Relaxed structures: P-6m2 NbN(10-10) on P-6m2 InSe(0001)

5 cells of NbN(10-10) on 3 of InSe(0001), with [1-213] along [11-20]; the film is strained by +2.1% and −2.6% in the plane and +0.3% along its normal. The learned potential PET-MAD placed the film on the substrate, for up to three pairs of terminations. DFT then relaxed up to 6 Å on each side of the interface, with the rest of the substrate held and the rest of the film rigid, and the same atoms of each slab alone.

The strained slab of P-6m2 NbN(10-10) alone (25 N and 25 Nb atoms), relaxed in r2SCAN+rVV10:
50
Lattice="4.026 0 0 -2.013 10.4598 0 0 0 24" pbc="T T F"
N 1.347 0.01 6.561
N 3.36 2.102 6.561
N 1.347 4.194 6.561
N -0.666 6.286 6.561
N 1.347 8.377 6.561
Nb 3.36 0.01 7.162
Nb 1.347 2.102 7.162
Nb -0.666 4.194 7.162
Nb 1.347 6.286 7.162
Nb -0.666 8.378 7.162
N 0.34 1.056 8.925
N 2.353 3.148 8.925
N 0.34 5.24 8.925
N 2.353 7.332 8.925
N 0.34 9.424 8.925
Nb 2.354 1.056 9.774
Nb 0.341 3.148 9.774
Nb 2.354 5.239 9.774
Nb 0.34 7.332 9.774
Nb -1.673 9.423 9.774
N 1.347 0.01 11.488
N 3.36 2.102 11.488
N 1.347 4.194 11.488
N -0.666 6.286 11.488
N 1.347 8.378 11.488
Nb 3.357 0.011 12.347
Nb 1.345 2.103 12.347
Nb -0.668 4.195 12.347
Nb 1.345 6.287 12.347
Nb -0.668 8.379 12.347
N 0.335 1.059 14.049
N 2.348 3.151 14.049
N 0.335 5.243 14.049
N 2.348 7.335 14.049
N 0.335 9.427 14.049
Nb 2.348 1.06 14.918
Nb 0.335 3.152 14.918
Nb 2.348 5.244 14.918
Nb 0.335 7.336 14.918
Nb -1.678 9.428 14.918
N 1.343 0.014 16.596
N 3.356 2.106 16.596
N 1.343 4.198 16.596
N -0.67 6.29 16.596
N 1.343 8.382 16.596
Nb 3.358 0.02 17.456
Nb 1.345 2.112 17.456
Nb -0.668 4.204 17.456
Nb 1.345 6.296 17.456
Nb -0.668 8.388 17.456
